Relaxed structures from a DFT study of Si substituting for Mo at the coincidence interface of tetragonal MoSi2(110) with N-terminated WC-type TaN(0001)

They can include metastable forms and reference structures, such as a clean host or a free molecule. Learned potentials proposed many of the starting structures, and made any amorphous part.

A periodic cell (Mo25N36Si53Ta27), relaxed in r2SCAN with the first 30 atoms held:
141
Lattice="9.0347 0 0 4.4959 7.8367 0 0.5034 -0.3891 24.8409" pbc="T T T"
Ta 1.524 0.861 20.766
Ta 4.496 0.863 20.803
Ta 2.999 3.505 20.783
Ta 9.02 3.482 20.843
Ta 4.472 6.081 20.781
Ta 7.511 6.122 20.767
Ta 10.539 6.083 20.791
Ta 7.519 0.87 20.866
Ta 6.007 3.479 20.857
N 9.16 1.657 22.003
N 10.509 4.342 21.984
N 4.483 4.357 21.986
N 7.504 4.51 22
N 12.018 6.946 21.991
N 2.969 1.717 22.114
N 5.902 1.678 22.077
N 5.995 6.963 22.062
N 8.972 6.95 22.118
Mo 2.975 -0.02 23.654
Si 9.589 1.343 23.716
Si 7.448 5.036 23.714
Si 5.285 6.551 23.707
Si 5.327 1.342 23.775
Si 2.987 2.552 23.764
Si 9.707 6.548 23.767
Mo 9.79 3.927 23.936
Mo 7.496 -0.088 23.971
Mo 5.165 3.935 23.969
Si 11.974 5.192 24.121
Si 7.537 2.621 24.21
Si 3.562 0.998 1.247
Si 5.865 7.565 1.185
Si 8.121 0.981 1.306
Mo 5.827 2.31 1.343
Mo 10.37 2.321 1.269
Si 3.596 3.623 1.305
Si 5.814 4.96 1.306
Mo 8.096 6.245 1.268
Si 10.351 7.559 1.305
Si 8.131 3.644 1.409
Si 10.337 4.922 1.352
Mo 12.625 6.248 1.354
Mo 2.457 0.355 3.547
Si 9.195 6.882 3.544
Mo 6.973 0.364 3.574
Si 4.712 1.664 3.58
Si 9.252 1.664 3.557
Si 2.434 2.953 3.551
Si 6.946 2.957 3.588
Mo 4.708 4.269 3.577
Mo 9.226 4.277 3.576
Si 6.97 5.597 3.552
Si 11.504 5.596 3.572
Si 4.694 6.885 3.574
Si 3.555 0.994 5.828
Si 8.086 0.996 5.831
Mo 5.827 2.31 5.836
Mo 10.349 2.308 5.822
Si 3.581 3.623 5.839
Si 8.103 3.62 5.833
Si 5.807 4.914 5.836
Si 10.343 4.916 5.838
Mo 8.083 6.229 5.814
Mo 12.603 6.228 5.835
Si 5.829 7.542 5.836
Si 10.357 7.545 5.82
Si 9.207 6.868 8.029
Mo 2.435 0.345 8.09
Mo 6.974 0.35 8.085
Si 9.218 1.641 8.113
Si 4.685 1.656 8.103
Si 2.401 2.934 8.105
Si 6.953 2.96 8.083
Mo 4.676 4.272 8.118
Mo 9.216 4.257 8.074
Si 6.961 5.582 8.061
Si 11.478 5.576 8.136
Si 4.683 6.881 8.15
Mo 8.107 6.204 10.243
Si 10.229 7.576 10.217
Mo 5.776 2.359 10.257
Si 8.11 3.626 10.33
Si 5.944 4.956 10.295
Si 3.527 0.959 10.394
Mo 10.301 2.283 10.373
Si 3.424 3.505 10.36
Si 10.297 4.888 10.39
Mo 12.612 6.15 10.374
Si 8.033 1.089 10.476
Si 5.896 7.482 10.493
Si 4.65 4.298 12.076
Si 6.199 1.232 12.266
Si 11.3 6.793 12.274
Si 8.082 5.821 12.649
Mo 9.097 0.112 12.696
Si 10.66 2.683 12.83
N 9.147 1.839 13.786
N 2.896 1.856 13.797
N 10.572 4.211 13.775
N 4.559 4.361 13.788
N 7.596 4.507 13.76
N 8.961 6.875 13.8
N 6.024 6.992 13.801
N 6.043 1.752 13.866
N 12.066 6.959 13.867
Ta 4.484 0.873 15.012
Ta 6.061 3.509 15.025
Ta 4.534 6.111 15.049
Ta 10.506 6.053 15.027
Ta 1.538 0.869 15.099
Ta 7.565 0.902 15.098
Ta 3.058 3.503 15.085
Ta 9.018 3.528 15.052
Ta 7.493 6.139 15.131
N 6.027 1.745 16.508
N 3.034 1.755 16.52
N 4.548 4.361 16.503
N 7.528 4.368 16.526
N 10.532 4.365 16.507
N 9.036 6.978 16.51
N 12.035 6.989 16.526
N 9.036 1.747 16.55
N 5.988 6.983 16.556
Ta 1.509 0.883 17.941
Ta 4.527 0.879 17.926
Ta 3.017 3.49 17.928
Ta 6.025 3.488 17.934
Ta 9.029 3.488 17.94
Ta 4.503 6.102 17.927
Ta 7.515 6.105 17.947
Ta 10.531 6.106 17.921
Ta 7.528 0.879 17.952
N 3.017 1.757 19.337
N 4.513 4.355 19.326
N 10.528 4.358 19.326
N 5.992 6.965 19.329
N 9.033 6.971 19.338
N 12.025 6.969 19.33
N 6.015 1.745 19.372
N 9.035 1.749 19.357
N 7.519 4.358 19.353

A periodic cell (Mo25N36Si53Ta27), relaxed in r2SCAN with the first 30 atoms held:
141
Lattice="9.0347 0 0 4.4959 7.8367 0 0.5034 -0.3891 24.8409" pbc="T T T"
Ta 1.524 0.861 20.766
Ta 4.496 0.863 20.803
Ta 2.999 3.505 20.783
Ta 9.02 3.482 20.843
Ta 4.472 6.081 20.781
Ta 7.511 6.122 20.767
Ta 10.539 6.083 20.791
Ta 7.519 0.87 20.866
Ta 6.007 3.479 20.857
N 9.16 1.657 22.003
N 10.509 4.342 21.984
N 4.483 4.357 21.986
N 7.504 4.51 22
N 12.018 6.946 21.991
N 2.969 1.717 22.114
N 5.902 1.678 22.077
N 5.995 6.963 22.062
N 8.972 6.95 22.118
Mo 2.975 -0.02 23.654
Si 9.589 1.343 23.716
Si 7.448 5.036 23.714
Si 5.285 6.551 23.707
Si 5.327 1.342 23.775
Si 2.987 2.552 23.764
Si 9.707 6.548 23.767
Mo 9.79 3.927 23.936
Mo 7.496 -0.088 23.971
Mo 5.165 3.935 23.969
Si 11.974 5.192 24.121
Si 7.537 2.621 24.21
Si 3.578 1.012 1.243
Si 5.88 7.577 1.18
Si 8.135 0.994 1.301
Mo 5.842 2.323 1.344
Mo 10.386 2.333 1.267
Si 3.611 3.636 1.304
Si 10.351 4.934 1.349
Si 5.83 4.972 1.301
Mo 8.112 6.259 1.267
Mo 12.641 6.261 1.349
Si 10.366 7.571 1.304
Si 8.147 3.658 1.405
Mo 2.487 0.38 3.544
Si 9.281 1.688 3.548
Si 2.466 2.979 3.543
Si 7.001 5.622 3.55
Si 9.226 6.905 3.54
Mo 7.002 0.387 3.571
Si 4.744 1.688 3.578
Si 6.976 2.981 3.583
Mo 4.739 4.294 3.573
Mo 9.256 4.301 3.572
Si 11.534 5.62 3.568
Si 4.724 6.908 3.565
Si 3.605 1.029 5.814
Si 8.128 1.03 5.818
Mo 5.874 2.345 5.834
Mo 10.391 2.348 5.81
Si 3.63 3.662 5.83
Si 8.144 3.657 5.827
Si 5.855 4.951 5.826
Si 10.384 4.955 5.833
Mo 8.127 6.261 5.809
Mo 12.646 6.264 5.832
Si 5.873 7.577 5.823
Si 10.396 7.577 5.822
Si 9.258 6.919 8.049
Mo 2.501 0.387 8.051
Mo 7.028 0.381 8.093
Si 4.752 1.706 8.115
Si 9.271 1.687 8.078
Si 2.468 2.986 8.054
Si 7.01 3.002 8.082
Mo 4.745 4.328 8.124
Mo 9.272 4.315 8.075
Si 7.02 5.628 8.066
Si 11.536 5.619 8.134
Si 4.742 6.92 8.128
Si 10.296 7.621 10.245
Mo 10.382 2.338 10.255
Mo 5.864 2.394 10.289
Si 3.519 3.536 10.294
Si 8.186 3.636 10.318
Si 6.036 5.018 10.338
Mo 8.154 6.275 10.26
Si 3.561 1.007 10.381
Si 8.147 1.086 10.385
Si 10.419 4.855 10.378
Mo 12.73 6.293 10.421
Si 5.944 7.623 10.383
Si 4.723 4.27 12.083
Si 6.082 1.061 12.263
Mo 10.525 6.325 12.316
Si 8.149 5.621 12.6
Si 4.405 6.933 12.672
Si 10.482 2.545 12.832
N 10.503 4.21 13.733
N 6.003 1.684 13.838
N 2.809 1.818 13.8
N 9.143 1.811 13.815
N 4.526 4.317 13.798
N 7.56 4.451 13.765
N 8.993 6.837 13.794
N 12.069 6.943 13.813
N 5.79 6.97 13.781
Ta 4.438 0.846 15.023
Ta 3.022 3.486 15.049
Ta 6.034 3.461 15.026
Ta 1.472 0.815 15.075
Ta 7.544 0.894 15.071
Ta 8.961 3.503 15.06
Ta 4.456 6.038 15.149
Ta 10.526 6.049 15.089
Ta 7.435 6.128 15.086
N 2.993 1.731 16.517
N 6.006 1.721 16.505
N 9.014 1.734 16.54
N 4.507 4.315 16.523
N 10.507 4.34 16.516
N 7.494 4.358 16.521
N 8.995 6.965 16.51
N 12.003 6.969 16.541
N 5.968 6.954 16.552
Ta 1.489 0.866 17.936
Ta 4.505 0.865 17.925
Ta 2.993 3.47 17.926
Ta 6.004 3.469 17.936
Ta 9.008 3.478 17.942
Ta 7.496 6.09 17.936
Ta 10.506 6.093 17.939
Ta 7.51 0.867 17.95
Ta 4.484 6.083 17.952
N 3.004 1.749 19.337
N 4.5 4.341 19.331
N 10.516 4.346 19.331
N 5.986 6.957 19.331
N 9.017 6.963 19.34
N 12.013 6.964 19.34
N 6.005 1.736 19.372
N 9.024 1.739 19.358
N 7.507 4.353 19.352

A periodic cell (Mo25N36Si53Ta27), relaxed in r2SCAN with the first 30 atoms held:
141
Lattice="9.0347 0 0 4.4959 7.8367 0 0.5034 -0.3891 24.8409" pbc="T T T"
Ta 1.524 0.861 20.766
Ta 4.496 0.863 20.803
Ta 2.999 3.505 20.783
Ta 9.02 3.482 20.843
Ta 4.472 6.081 20.781
Ta 7.511 6.122 20.767
Ta 10.539 6.083 20.791
Ta 7.519 0.87 20.866
Ta 6.007 3.479 20.857
N 9.16 1.657 22.003
N 10.509 4.342 21.984
N 4.483 4.357 21.986
N 7.504 4.51 22
N 12.018 6.946 21.991
N 2.969 1.717 22.114
N 5.902 1.678 22.077
N 5.995 6.963 22.062
N 8.972 6.95 22.118
Mo 2.975 -0.02 23.654
Si 9.589 1.343 23.716
Si 7.448 5.036 23.714
Si 5.285 6.551 23.707
Si 5.327 1.342 23.775
Si 2.987 2.552 23.764
Si 9.707 6.548 23.767
Mo 9.79 3.927 23.936
Mo 7.496 -0.088 23.971
Mo 5.165 3.935 23.969
Si 11.974 5.192 24.121
Si 7.537 2.621 24.21
Si 3.554 1.009 1.237
Si 5.859 7.576 1.179
Si 8.111 0.992 1.306
Mo 10.363 2.331 1.287
Si 3.591 3.633 1.304
Si 10.326 4.931 1.348
Si 5.806 4.968 1.306
Mo 8.088 6.257 1.286
Si 10.344 7.571 1.302
Mo 5.822 2.322 1.358
Si 8.125 3.657 1.406
Mo 12.615 6.257 1.365
Si 2.421 2.971 3.55
Si 9.176 6.899 3.547
Mo 2.442 0.374 3.569
Mo 6.956 0.382 3.598
Si 4.698 1.684 3.58
Si 9.239 1.685 3.557
Si 6.93 2.977 3.588
Mo 4.694 4.287 3.601
Mo 9.21 4.295 3.593
Si 6.957 5.616 3.557
Si 11.49 5.614 3.561
Si 4.679 6.902 3.562
Si 3.53 1.018 5.829
Si 8.064 1.027 5.831
Mo 10.33 2.338 5.849
Si 3.558 3.65 5.849
Si 8.082 3.653 5.84
Si 10.305 4.937 5.819
Mo 8.056 6.251 5.849
Si 5.82 7.574 5.811
Si 10.321 7.567 5.825
Mo 5.802 2.342 5.873
Si 5.791 4.943 5.851
Mo 12.581 6.251 5.856
Si 11.413 5.585 8.007
Si 4.685 6.924 8.019
Mo 6.956 0.34 8.113
Mo 2.392 0.356 8.12
Si 4.648 1.679 8.074
Si 9.2 1.685 8.097
Si 6.936 3.001 8.075
Mo 9.209 4.303 8.119
Si 6.925 5.608 8.149
Si 9.163 6.898 8.084
Si 2.394 2.982 8.158
Mo 4.62 4.362 8.211
Si 12.375 6.561 10.132
Mo 5.796 2.318 10.151
Si 5.596 -0.134 10.306
Mo 10.288 2.301 10.349
Mo 8.055 6.245 10.34
Si 3.516 1.055 10.369
Si 8.008 1.252 10.353
Si 8.016 3.648 10.354
Si 3.569 3.464 10.511
Si 10.136 4.729 10.533
Si 5.9 4.812 10.517
Si 6.012 7.593 10.567
Si 6.405 1.148 12.228
Si 4.282 4.923 12.184
Mo 10.817 6.37 12.219
Mo 8.712 -0.102 12.299
Si 7.604 6.05 12.777
Si 10.565 2.584 12.865
N 9.195 1.741 13.741
N 10.559 4.225 13.705
N 6.151 6.892 13.75
N 6.061 1.709 13.81
N 2.882 1.833 13.779
N 4.521 4.405 13.805
N 7.547 4.528 13.796
N 9.036 6.885 13.752
N 12.069 6.94 13.866
Ta 4.505 0.882 14.998
Ta 6.056 3.492 14.997
Ta 8.988 3.531 15.023
Ta 1.552 0.803 15.057
Ta 7.588 0.894 15.072
Ta 3.066 3.502 15.054
Ta 4.56 6.104 15.073
Ta 10.535 6.061 15.07
Ta 7.56 6.11 15.214
N 3.031 1.735 16.505
N 6.041 1.733 16.494
N 9.054 1.744 16.523
N 7.534 4.344 16.541
N 10.537 4.349 16.502
N 4.546 4.359 16.505
N 9.07 6.981 16.533
N 12.047 6.975 16.532
N 6.022 6.964 16.561
Ta 1.517 0.874 17.929
Ta 4.536 0.876 17.922
Ta 7.54 0.872 17.943
Ta 3.02 3.48 17.918
Ta 6.028 3.476 17.929
Ta 9.038 3.477 17.933
Ta 4.513 6.096 17.932
Ta 10.543 6.099 17.935
Ta 7.53 6.095 17.969
N 3.019 1.753 19.334
N 4.516 4.349 19.326
N 10.534 4.35 19.328
N 5.997 6.963 19.334
N 9.04 6.971 19.346
N 12.032 6.967 19.336
N 6.021 1.741 19.369
N 9.042 1.744 19.353
N 7.524 4.347 19.357

A periodic cell (Mo25N36Si53Ta27), relaxed in r2SCAN with the first 30 atoms held:
141
Lattice="9.0347 0 0 4.4959 7.8367 0 0.5034 -0.3891 24.8409" pbc="T T T"
Ta 1.524 0.861 20.766
Ta 4.496 0.863 20.803
Ta 2.999 3.505 20.783
Ta 9.02 3.482 20.843
Ta 4.472 6.081 20.781
Ta 7.511 6.122 20.767
Ta 10.539 6.083 20.791
Ta 7.519 0.87 20.866
Ta 6.007 3.479 20.857
N 9.16 1.657 22.003
N 10.509 4.342 21.984
N 4.483 4.357 21.986
N 7.504 4.51 22
N 12.018 6.946 21.991
N 2.969 1.717 22.114
N 5.902 1.678 22.077
N 5.995 6.963 22.062
N 8.972 6.95 22.118
Mo 2.975 -0.02 23.654
Si 9.589 1.343 23.716
Si 7.448 5.036 23.714
Si 5.285 6.551 23.707
Si 5.327 1.342 23.775
Si 2.987 2.552 23.764
Si 9.707 6.548 23.767
Mo 9.79 3.927 23.936
Mo 7.496 -0.088 23.971
Mo 5.165 3.935 23.969
Si 11.974 5.192 24.121
Si 7.537 2.621 24.21
Si 3.577 1.025 1.247
Si 5.879 7.589 1.182
Si 8.134 1.007 1.302
Mo 5.841 2.335 1.346
Mo 10.385 2.346 1.269
Si 3.611 3.648 1.307
Si 5.83 4.984 1.302
Mo 8.111 6.272 1.268
Mo 12.641 6.273 1.349
Si 10.365 7.583 1.307
Si 8.145 3.672 1.406
Si 10.35 4.947 1.351
Mo 2.486 0.404 3.546
Si 2.465 3.003 3.546
Si 9.224 6.929 3.543
Mo 7.001 0.411 3.572
Si 4.742 1.712 3.583
Si 9.28 1.712 3.551
Si 6.975 3.006 3.586
Mo 4.739 4.318 3.574
Mo 9.255 4.325 3.574
Si 6.999 5.646 3.554
Si 11.533 5.644 3.573
Si 4.722 6.932 3.568
Si 3.602 1.063 5.818
Si 8.126 1.065 5.82
Mo 5.872 2.381 5.835
Mo 10.39 2.383 5.811
Si 3.629 3.699 5.835
Si 8.143 3.693 5.831
Si 5.853 4.987 5.833
Si 10.385 4.991 5.84
Mo 8.125 6.294 5.812
Mo 12.645 6.3 5.835
Si 5.87 7.61 5.831
Si 10.395 7.612 5.824
Mo 2.498 0.429 8.054
Mo 7.022 0.431 8.089
Si 9.27 1.731 8.073
Si 4.748 1.751 8.114
Si 2.47 3.034 8.056
Si 7.006 3.051 8.086
Mo 4.743 4.375 8.127
Mo 9.273 4.362 8.08
Si 7.016 5.673 8.08
Si 9.255 6.963 8.051
Si 11.544 5.671 8.159
Si 4.734 6.965 8.155
Mo 10.391 2.389 10.245
Si 10.3 7.667 10.243
Mo 5.85 2.446 10.285
Si 3.53 3.58 10.299
Si 8.182 3.686 10.323
Mo 8.16 6.319 10.269
Si 1.448 -0.162 10.417
Si 3.566 1.053 10.374
Si 8.135 1.157 10.359
Si 10.418 4.898 10.383
Si 6.018 5.086 10.371
Mo 12.728 6.403 10.46
Si 4.665 4.419 12.093
Si 6.033 1.113 12.255
Mo 10.552 6.377 12.313
Si 8.154 5.623 12.601
Si 10.545 2.516 12.794
Si 13.49 7.552 12.823
N 9.138 1.525 13.608
N 10.485 4.15 13.714
N 7.566 4.428 13.749
N 6.002 1.683 13.85
N 2.835 1.781 13.791
N 4.512 4.323 13.8
N 8.999 6.823 13.797
N 5.823 6.969 13.82
N 12.074 6.977 13.817
Ta 4.443 0.825 15.025
Ta 6.031 3.456 15.018
Ta 8.968 3.457 15.044
Ta 1.5 0.804 15.098
Ta 7.497 0.864 15.102
Ta 2.999 3.456 15.05
Ta 4.458 6.021 15.122
Ta 10.523 6.031 15.085
Ta 7.44 6.104 15.088
N 2.998 1.719 16.522
N 5.997 1.709 16.511
N 9.012 1.713 16.525
N 4.505 4.308 16.516
N 7.506 4.339 16.505
N 10.499 4.314 16.506
N 8.996 6.945 16.514
N 12.001 6.95 16.547
N 5.969 6.935 16.556
Ta 1.489 0.853 17.938
Ta 4.503 0.853 17.928
Ta 2.992 3.459 17.924
Ta 6.003 3.459 17.933
Ta 9.008 3.462 17.932
Ta 4.483 6.071 17.946
Ta 7.497 6.077 17.936
Ta 10.505 6.078 17.937
Ta 7.509 0.855 17.955
N 3.003 1.744 19.337
N 4.499 4.335 19.33
N 10.513 4.338 19.329
N 5.984 6.949 19.332
N 9.018 6.955 19.34
N 12.013 6.954 19.34
N 6.004 1.731 19.373
N 9.023 1.733 19.358
N 7.508 4.344 19.35

A slab (Mo25N36Si53Ta27), relaxed in r2SCAN with the first 30 atoms held:
141
Lattice="9.0347 0 0 4.4959 7.8367 0 0 0 36.56" pbc="T T F"
Ta 1.524 0.861 13.285
Ta 4.496 0.863 13.322
Ta 2.999 3.505 13.303
Ta 4.472 6.081 13.3
Ta 7.511 6.122 13.287
Ta 10.539 6.083 13.31
Ta 7.519 0.87 13.385
Ta 6.007 3.479 13.376
Ta 9.02 3.482 13.363
N 9.16 1.657 14.522
N 10.509 4.342 14.503
N 4.483 4.357 14.505
N 7.504 4.51 14.52
N 12.018 6.946 14.511
N 2.969 1.717 14.634
N 5.902 1.678 14.597
N 5.995 6.963 14.581
N 8.972 6.95 14.637
Si 9.589 1.343 16.235
Si 7.448 5.036 16.233
Si 5.285 6.551 16.226
Mo 7.471 7.817 16.174
Si 5.327 1.342 16.294
Si 2.987 2.552 16.283
Si 9.707 6.548 16.286
Mo 5.165 3.935 16.488
Mo 9.79 3.927 16.455
Mo 11.992 7.749 16.491
Si 11.974 5.192 16.64
Si 7.537 2.621 16.73
Si 9.026 0.007 5.428
N 9.027 1.547 6.376
N 5.829 7.069 6.366
N 12.192 7.068 6.373
N 2.994 1.735 6.497
N 6.027 1.736 6.514
N 7.484 4.336 6.489
N 10.556 4.338 6.48
N 4.505 4.366 6.501
N 9.017 7.004 6.481
Ta 4.509 0.859 7.48
Ta 2.99 3.487 7.468
Ta 6.022 3.49 7.494
Ta 9.022 3.507 7.514
Ta 7.529 6.084 7.504
Ta 10.5 6.083 7.504
Ta 1.572 0.912 7.578
Ta 7.451 0.915 7.591
Ta 4.499 6.011 7.574
N 6.018 6.954 9.044
N 3.002 1.737 9.099
N 6.023 1.742 9.117
N 9.023 1.764 9.059
N 4.509 4.356 9.1
N 7.528 4.361 9.092
N 10.501 4.364 9.082
N 9.011 6.946 9.083
N 12.003 6.958 9.051
Ta 2.997 3.484 10.448
Ta 7.511 6.095 10.446
Ta 10.516 6.095 10.447
Ta 1.497 0.869 10.453
Ta 4.512 0.868 10.462
Ta 7.525 0.871 10.478
Ta 6.014 3.484 10.474
Ta 9.019 3.486 10.461
Ta 4.496 6.099 10.451
N 6.013 1.74 11.904
N 9.031 1.741 11.882
N 3.007 1.754 11.861
N 4.499 4.354 11.855
N 7.515 4.358 11.879
N 10.524 4.353 11.855
N 5.99 6.961 11.85
N 9.024 6.964 11.864
N 12.022 6.965 11.86
Si 6.377 7.183 18.544
Si 4.073 0.616 18.607
Mo 1.848 1.938 18.632
Mo 8.608 5.864 18.633
Si 8.631 0.599 18.666
Mo 6.338 1.929 18.708
Si 4.108 3.241 18.666
Si 10.847 4.54 18.711
Si 6.326 4.578 18.666
Mo 4.102 5.865 18.713
Si 10.861 7.177 18.667
Si 8.643 3.264 18.769
Si 5.232 1.288 20.944
Si 9.77 1.289 20.916
Si 2.955 2.58 20.906
Si 7.465 2.582 20.948
Mo 5.227 3.895 20.942
Mo 9.744 3.901 20.939
Si 7.489 5.222 20.92
Si 12.02 5.219 20.929
Si 5.214 6.508 20.929
Si 9.713 6.505 20.91
Mo 7.472 7.817 20.913
Mo 11.985 7.822 20.937
Si 4.09 0.629 23.184
Si 8.61 0.63 23.179
Mo 1.839 1.947 23.186
Mo 6.359 1.938 23.2
Si 4.109 3.254 23.194
Si 8.62 3.251 23.192
Si 6.342 4.544 23.211
Si 10.865 4.546 23.204
Mo 8.61 5.85 23.191
Mo 4.092 5.864 23.191
Si 6.357 7.169 23.186
Si 10.873 7.172 23.19
Si 9.747 1.285 25.424
Si 9.712 6.509 25.435
Mo 7.476 7.809 25.421
Si 5.231 1.304 25.481
Si 2.971 2.586 25.469
Si 7.467 2.599 25.474
Mo 5.215 3.919 25.458
Mo 9.735 3.909 25.471
Si 2.999 5.228 25.468
Si 7.481 5.203 25.492
Si 5.216 6.514 25.464
Mo 11.986 7.82 25.451
Mo 1.855 1.871 27.601
Mo 6.385 1.952 27.649
Si 10.928 4.458 27.575
Si 10.735 7.261 27.631
Si 4.045 0.6 27.738
Si 8.669 0.619 27.713
Si 6.325 4.573 27.747
Mo 4.063 5.872 27.708
Mo 8.646 5.854 27.698
Si 6.394 7.135 27.675
Si 8.615 3.151 27.779
Si 4.171 3.126 27.904
Si 7.132 0.395 29.585
Si 2.187 3.222 29.634
Mo 10.998 5.791 29.587
Si 8.939 4.43 29.78
Si 4.216 4.471 29.911

A slab (Mo25N36Si53Ta27), relaxed in r2SCAN with the first 30 atoms held:
141
Lattice="9.0347 0 0 4.4959 7.8367 0 0 0 36.56" pbc="T T F"
Ta 1.524 0.861 13.285
Ta 4.496 0.863 13.322
Ta 2.999 3.505 13.303
Ta 4.472 6.081 13.3
Ta 7.511 6.122 13.287
Ta 10.539 6.083 13.31
Ta 7.519 0.87 13.385
Ta 6.007 3.479 13.376
Ta 9.02 3.482 13.363
N 9.16 1.657 14.522
N 10.509 4.342 14.503
N 4.483 4.357 14.505
N 7.504 4.51 14.52
N 12.018 6.946 14.511
N 2.969 1.717 14.634
N 5.902 1.678 14.597
N 5.995 6.963 14.581
N 8.972 6.95 14.637
Si 9.589 1.343 16.235
Si 7.448 5.036 16.233
Si 5.285 6.551 16.226
Mo 7.471 7.817 16.174
Si 5.327 1.342 16.294
Si 2.987 2.552 16.283
Si 9.707 6.548 16.286
Mo 5.165 3.935 16.488
Mo 9.79 3.927 16.455
Mo 11.992 7.749 16.491
Si 11.974 5.192 16.64
Si 7.537 2.621 16.73
N 9.042 1.75 6.513
N 3.018 1.751 6.503
N 6.027 1.75 6.52
N 4.517 4.362 6.507
N 7.527 4.366 6.512
N 10.538 4.362 6.506
N 6.013 6.975 6.497
N 9.027 6.975 6.503
N 12.037 6.977 6.508
Ta 1.507 0.872 7.495
Ta 4.515 0.873 7.504
Ta 7.528 0.877 7.515
Ta 3.004 3.485 7.492
Ta 6.018 3.486 7.514
Ta 9.023 3.485 7.509
Ta 4.505 6.101 7.491
Ta 7.513 6.102 7.495
Ta 10.524 6.101 7.494
N 3.004 1.74 9.08
N 6.017 1.742 9.1
N 9.018 1.742 9.092
N 4.506 4.349 9.082
N 7.51 4.348 9.091
N 10.519 4.351 9.08
N 5.998 6.965 9.075
N 9.012 6.968 9.081
N 12.021 6.974 9.084
Ta 1.5 0.871 10.449
Ta 2.999 3.483 10.449
Ta 4.496 6.095 10.448
Ta 7.509 6.096 10.45
Ta 4.512 0.871 10.463
Ta 7.522 0.873 10.477
Ta 6.011 3.482 10.474
Ta 9.019 3.482 10.466
Ta 10.52 6.097 10.451
N 5.99 6.961 11.848
N 6.012 1.74 11.904
N 9.031 1.742 11.881
N 3.007 1.754 11.862
N 4.5 4.354 11.855
N 7.516 4.359 11.879
N 10.523 4.353 11.855
N 9.024 6.963 11.864
N 12.022 6.965 11.859
Si 6.377 7.183 18.545
Si 4.074 0.617 18.609
Mo 1.848 1.938 18.629
Mo 8.609 5.864 18.629
Si 8.633 0.6 18.668
Mo 6.339 1.929 18.704
Si 4.108 3.241 18.668
Si 10.848 4.54 18.712
Si 6.327 4.579 18.666
Mo 4.103 5.866 18.71
Si 10.863 7.177 18.669
Si 8.643 3.263 18.77
Si 5.235 1.288 20.946
Si 9.77 1.289 20.92
Si 2.955 2.58 20.907
Mo 5.229 3.895 20.935
Mo 9.745 3.901 20.937
Si 7.491 5.222 20.919
Si 12.02 5.219 20.932
Si 5.215 6.51 20.928
Si 9.716 6.506 20.91
Mo 7.473 7.819 20.91
Mo 11.988 7.824 20.933
Si 7.467 2.582 20.951
Si 4.093 0.629 23.184
Si 8.614 0.629 23.194
Mo 1.84 1.948 23.189
Mo 6.365 1.934 23.194
Si 4.11 3.253 23.187
Si 8.624 3.251 23.198
Si 6.344 4.546 23.204
Si 10.866 4.547 23.208
Mo 4.091 5.866 23.18
Mo 8.614 5.853 23.184
Si 6.357 7.171 23.185
Si 10.879 7.173 23.198
Mo 5.226 3.904 25.42
Si 9.709 6.506 25.438
Mo 7.474 7.817 25.413
Si 5.235 1.312 25.474
Si 9.755 1.294 25.46
Si 2.982 2.587 25.47
Si 7.484 2.596 25.481
Mo 9.739 3.91 25.475
Si 2.995 5.218 25.452
Si 7.484 5.206 25.472
Si 5.222 6.509 25.47
Mo 11.99 7.817 25.471
Mo 1.869 1.902 27.631
Si 10.988 4.474 27.602
Si 10.718 7.266 27.629
Si 4.056 0.64 27.703
Mo 6.394 1.946 27.652
Si 6.345 4.552 27.677
Mo 4.101 5.819 27.674
Mo 8.597 5.891 27.678
Si 6.385 7.154 27.704
Si 8.684 0.579 27.774
Si 4.197 3.213 27.888
Si 8.606 3.19 27.851
Mo 10.756 5.849 29.595
Si 6.961 0.473 29.664
Si 10.564 3.247 29.665
Si 8.589 4.55 29.863
Si 3.809 4.555 30.027
Si 4.297 6.888 30.141
